Relaxed structures: P4/nmm InBi(001) on Fd-3m YNi2(100)

1 cell of InBi(001) on 1 of YNi2(100), with [010] along [011]; the film is strained by +3.2% and +3.2% in the plane and −6.8% along its normal. The learned potential PET-MAD placed the film on the substrate, for up to three pairs of terminations. DFT then relaxed up to 6 Å on each side of the interface, with the rest of the substrate held and the rest of the film rigid, and the same atoms of each slab alone.

The interface (6 Bi, 6 In, 14 Ni and 7 Y atoms), relaxed in r2SCAN+rVV10:
33
Lattice="5.0211 0 0 0 5.0211 0 0 0 40.32" pbc="T T F"
Ni 2.512 1.238 7.303
Ni 2.514 3.786 7.3
Y 0.001 0 7.616
Ni 1.231 2.511 8.878
Ni 3.794 2.511 8.876
Y 2.513 5.019 9.67
Ni 0.001 1.236 10.574
Ni 0.002 3.783 10.574
Y 2.511 2.508 11.449
Ni 1.255 0 12.343
Ni 3.766 0 12.343
Y 0.001 2.511 13.227
Ni 2.511 1.246 14.104
Ni 2.512 3.779 14.102
Y 0.01 0.002 15.002
Ni 3.772 2.514 15.818
Ni 1.321 2.517 15.853
Y 2.498 0.007 16.949
Ni 0.036 1.318 17.488
Ni 0.034 3.709 17.494
Y 1.55 2.525 19.519
Bi 4.21 0.013 19.633
In 3.707 2.499 21.813
In 1.58 4.891 21.901
Bi 0.964 2.296 23.627
Bi 3.736 4.859 24.851
In 3.733 2.347 26.678
In 1.224 4.859 26.673
Bi 1.224 2.349 28.504
Bi 3.734 4.858 29.701
In 3.741 2.349 31.525
In 1.225 4.866 31.522
Bi 1.229 2.356 33.236

The slab of Fd-3m YNi2(100) alone (14 Ni and 7 Y atoms), relaxed in r2SCAN+rVV10:
21
Lattice="5.0211 0 0 0 5.0211 0 0 0 25.6" pbc="T T F"
Ni 2.512 1.238 7.143
Ni 2.514 3.786 7.139
Y 0.001 0 7.455
Ni 1.231 2.511 8.717
Ni 3.794 2.511 8.716
Y 2.513 5.019 9.509
Ni 0.001 1.236 10.413
Ni 0.002 3.783 10.413
Y 2.511 2.508 11.289
Ni 1.255 0 12.182
Ni 3.766 0 12.182
Y 0.006 2.511 13.062
Ni 2.517 1.265 13.938
Ni 2.517 3.756 13.938
Y 0.009 0.001 14.81
Ni 1.304 2.511 15.774
Ni 3.767 2.511 15.772
Y 2.532 0 16.537
Ni 0.028 1.223 17.41
Ni 0.025 3.798 17.411
Y 2.551 2.51 18.438

The strained slab of P4/nmm InBi(001) alone (6 Bi and 6 In atoms), relaxed in r2SCAN+rVV10:
12
Lattice="5.0211 0 0 0 5.0211 0 0 0 26.88" pbc="T T F"
Bi 3.791 4.904 6.821
In 3.791 2.394 8.574
In 1.281 4.904 8.574
Bi 1.279 2.393 10.463
Bi 3.788 4.903 11.612
In 3.785 2.391 13.439
In 1.276 4.903 13.434
Bi 1.276 2.393 15.265
Bi 3.786 4.902 16.462
In 3.793 2.394 18.286
In 1.277 4.91 18.283
Bi 1.281 2.401 19.997

The interface (6 Bi, 6 In, 14 Ni and 7 Y atoms), relaxed in r2SCAN+rVV10:
33
Lattice="5.0211 0 0 0 5.0211 0 0 0 40.32" pbc="T T F"
Y 0.005 2.504 7.159
Ni 2.514 1.234 8.201
Ni 2.513 3.778 8.197
Y 0.001 5.015 9.05
Ni 1.228 2.508 9.835
Ni 3.79 2.509 9.836
Y 2.512 0 10.786
Ni 0.001 1.257 11.644
Ni 0.001 3.762 11.642
Y 2.511 2.511 12.525
Ni 1.255 0 13.413
Ni 3.766 0 13.413
Y 0 2.51 14.325
Ni 2.511 1.246 15.173
Ni 2.511 3.772 15.171
Y 0.001 5.014 16.1
Ni 1.28 2.503 16.914
Ni 3.741 2.503 16.915
Y 2.512 4.958 18.019
Ni 0 1.292 18.576
Ni 0 3.743 18.618
Bi 2.5 2.418 19.712
In 5.004 0.136 20.852
In 2.498 4.122 22.337
Bi 5.011 2.424 22.902
Bi 2.472 0.837 24.906
In 4.981 0.837 26.728
In 2.47 3.346 26.734
Bi 4.982 3.349 28.559
Bi 2.47 0.836 29.756
In 4.982 0.845 31.578
In 2.478 3.349 31.58
Bi 4.986 3.356 33.291

The slab of Fd-3m YNi2(100) alone (14 Ni and 7 Y atoms), relaxed in r2SCAN+rVV10:
21
Lattice="5.0211 0 0 0 5.0211 0 0 0 25.6" pbc="T T F"
Y 0.005 2.504 7.151
Ni 2.514 1.234 8.194
Ni 2.513 3.778 8.19
Y 0.001 5.015 9.042
Ni 1.228 2.508 9.827
Ni 3.79 2.509 9.828
Y 2.512 0 10.779
Ni 0.001 1.257 11.637
Ni 0.001 3.762 11.635
Y 2.511 2.511 12.518
Ni 1.255 0 13.406
Ni 3.766 0 13.406
Y 0 2.511 14.276
Ni 2.511 1.258 15.182
Ni 2.511 3.763 15.182
Y 0.001 0 16.09
Ni 1.286 2.51 16.882
Ni 3.736 2.51 16.882
Y 2.511 0 18.181
Ni 0.001 1.26 18.454
Ni 0 3.761 18.454
